Relaxed structures from a DFT study of interstitial N at the (101)[010] symmetric tilt grain boundary in θ-CuAl2

They can include metastable forms and reference structures, such as a clean host or a free molecule. Learned potentials proposed many of the starting structures, and made any amorphous part.

A bicrystal and its third vector (Al112Cu56N), relaxed in r2SCAN:
169
Lattice="9.0021 -3.8423 0 6.0014 7.6847 0 0 0 26.4897" pbc="T T T"
Cu 6.038 -1.509 0.002
Al 4.078 0.079 0.002
Al 10.08 0.079 0.002
Al 0.997 0.952 0.002
Al 6.999 0.957 0.002
Cu 3.037 2.332 0.002
Cu 9.04 2.333 0.002
Al 7.077 3.919 0.002
Al 13.08 3.921 0.002
Al 4.003 4.795 0.002
Al 10.003 4.794 0.002
Cu 6.04 6.175 0.002
Al 8.06 -1.415 1.561
Al 5.061 2.429 1.564
Al 11.064 2.433 1.561
Al 8.064 6.276 1.564
Cu 8.968 -3.809 1.956
Cu 5.967 0.036 1.955
Cu 11.966 0.037 1.954
Cu 8.966 3.878 1.954
Al 2.096 1.571 2.365
Al 8.094 1.573 2.365
Al 5.093 5.413 2.367
Al 11.095 5.415 2.365
Al 3.968 0.071 3.497
Al 9.966 0.069 3.495
Al 6.967 3.911 3.493
Al 12.968 3.91 3.49
Cu 9 -2.266 3.803
Cu 6 1.578 3.807
Cu 11.999 1.576 3.805
Cu 8.999 5.421 3.804
Al 6.961 -0.771 4.169
Al 3.962 3.071 4.164
Al 9.957 3.071 4.167
Al 6.959 6.913 4.171
Al 2.04 1.582 5.356
Al 8.041 1.578 5.363
Al 5.04 5.424 5.356
Al 11.04 5.421 5.353
Cu 3.005 -0.762 5.689
Cu 9.006 -0.765 5.689
Cu 6.004 3.079 5.691
Cu 12.002 3.076 5.685
Al 8.038 -3.099 6.026
Al 5.051 0.739 6.037
Al 11.046 0.737 6.032
Al 8.046 4.583 6.028
Al 6.971 -0.753 7.22
Al 3.973 3.088 7.224
Al 9.963 3.085 7.226
Al 6.968 6.936 7.21
Cu 9.014 0.75 7.567
Cu 3.013 0.756 7.56
Cu 6.008 4.592 7.56
Cu 12.006 4.589 7.556
Al 3.975 -1.592 7.885
Al 9.983 -1.593 7.897
Al 6.977 2.248 7.897
Al 12.97 2.249 7.888
Al 8.051 -3.082 9.079
Al 11.056 0.744 9.087
Al 5.054 0.756 9.094
Al 8.054 4.601 9.071
Cu 6.012 -1.588 9.434
Cu 6.009 6.098 9.424
Cu 9.003 2.235 9.468
Cu 3.032 2.254 9.453
Al 2.056 -0.091 9.739
Al 8.059 -0.12 9.755
Al 5.025 3.78 9.77
Al 11.045 3.771 9.755
Al 3.917 -1.589 10.869
Al 9.973 -1.639 10.893
Al 6.885 2.29 10.898
Al 12.939 2.273 10.893
Cu 6.04 -0.048 11.298
Cu 3.009 3.794 11.336
Cu 9.017 3.816 11.288
Cu 6.069 7.619 11.273
Al 10.102 1.584 11.639
Al 6.954 -2.456 11.665
Al 3.908 1.418 11.706
Al 6.958 5.221 11.663
Cu 8.97 -2.389 13.247
Al 4.901 -0.888 13.247
Al 10.575 -0.542 13.247
Al 7.713 -0.243 13.247
Al 1.947 -0.099 13.247
N 9.168 0.946 13.247
Cu 5.931 1.538 13.247
Cu 12.104 1.581 13.247
Al 8.146 2.678 13.247
Al 14.144 2.837 13.247
Al 4.92 3.76 13.247
Al 10.992 3.83 13.247
Cu 8.957 5.308 13.247
Al 6.954 -2.456 14.829
Al 3.908 1.418 14.788
Al 6.958 5.221 14.832
Al 10.102 1.584 14.855
Cu 6.04 -0.048 15.196
Cu 3.009 3.794 15.158
Cu 9.017 3.816 15.206
Cu 6.069 7.619 15.221
Al 3.917 -1.589 15.625
Al 9.973 -1.639 15.602
Al 6.885 2.29 15.596
Al 12.939 2.273 15.601
Al 8.059 -0.12 16.739
Al 5.025 3.78 16.724
Al 11.045 3.771 16.739
Al 2.056 -0.091 16.755
Cu 9.003 2.235 17.026
Cu 3.032 2.254 17.041
Cu 6.012 -1.588 17.06
Cu 6.009 6.097 17.071
Al 8.051 -3.082 17.416
Al 11.055 0.744 17.407
Al 5.054 0.756 17.401
Al 8.054 4.601 17.423
Al 3.975 -1.592 18.61
Al 9.983 -1.593 18.598
Al 6.977 2.248 18.597
Al 12.97 2.249 18.606
Cu 9.014 0.75 18.927
Cu 3.013 0.756 18.935
Cu 6.008 4.592 18.934
Cu 12.006 4.589 18.939
Al 6.971 -0.753 19.274
Al 3.973 3.088 19.27
Al 9.963 3.085 19.268
Al 6.968 6.936 19.284
Al 8.038 -3.099 20.468
Al 5.051 0.739 20.457
Al 11.046 0.737 20.462
Al 8.046 4.583 20.466
Cu 3.005 -0.762 20.806
Cu 9.006 -0.765 20.805
Cu 6.004 3.079 20.804
Cu 12.002 3.076 20.809
Al 2.04 1.583 21.139
Al 8.041 1.578 21.131
Al 5.04 5.424 21.138
Al 11.04 5.421 21.142
Al 6.961 -0.77 22.326
Al 3.962 3.071 22.331
Al 9.957 3.071 22.327
Al 6.959 6.913 22.324
Cu 9 -2.266 22.691
Cu 6 1.578 22.687
Cu 11.999 1.576 22.689
Cu 8.999 5.421 22.691
Al 3.968 0.071 22.998
Al 9.966 0.069 23
Al 6.967 3.911 23.002
Al 12.968 3.91 23.004
Al 2.096 1.571 24.13
Al 8.094 1.573 24.129
Al 5.093 5.413 24.128
Al 11.095 5.415 24.13
Cu 8.968 -3.809 24.539
Cu 5.967 0.036 24.54
Cu 11.966 0.037 24.541
Cu 8.966 3.878 24.54
Al 8.06 -1.415 24.933
Al 5.061 2.429 24.93
Al 11.064 2.433 24.933
Al 8.064 6.276 24.93

A bicrystal and its third vector (Al28Cu14N), relaxed in r2SCAN:
43
Lattice="3.0007 3.8423 -0.0005 -3.0007 3.8423 -0.0005 -0.0002 -0.0035 26.5828" pbc="T T T"
Al 1.099 3.917 0.001
Al -1.971 4.776 0.002
Cu 0.057 6.172 0
Al -0.919 2.428 1.57
Cu -0.019 0.033 1.96
Al -0.896 5.411 2.371
Al 0.975 3.909 3.498
Cu 0.008 1.576 3.821
Al -2.038 3.067 4.18
Al -0.95 5.43 5.373
Cu 0.005 3.082 5.706
Al 2.044 4.587 6.044
Al -2.037 3.092 7.243
Cu 0.006 4.593 7.578
Al 0.971 2.249 7.914
Al 2.03 4.597 9.132
Cu 0.006 6.09 9.469
Al -0.956 3.75 9.782
Al 0.935 2.241 10.91
Cu -0.001 7.664 11.327
Al 0.972 5.405 11.708
Cu 0.02 1.557 13.292
Al 1.634 3.289 13.293
Al -1.292 3.701 13.293
N 0.253 4.672 13.293
Al 0.973 5.405 14.877
Cu -0.002 7.664 15.258
Al 0.936 2.241 15.676
Al -0.956 3.75 16.803
Cu 0.006 6.09 17.116
Al 2.031 4.597 17.453
Al 0.972 2.249 18.671
Cu 0.006 4.593 19.007
Al -2.037 3.091 19.342
Al 2.044 4.586 20.542
Cu 0.005 3.081 20.879
Al -0.95 5.429 21.213
Al -2.039 3.066 22.405
Cu 0.007 1.575 22.765
Al 0.975 3.907 23.087
Al -0.896 5.409 24.214
Cu -0.02 0.031 24.626
Al -0.92 2.426 25.016
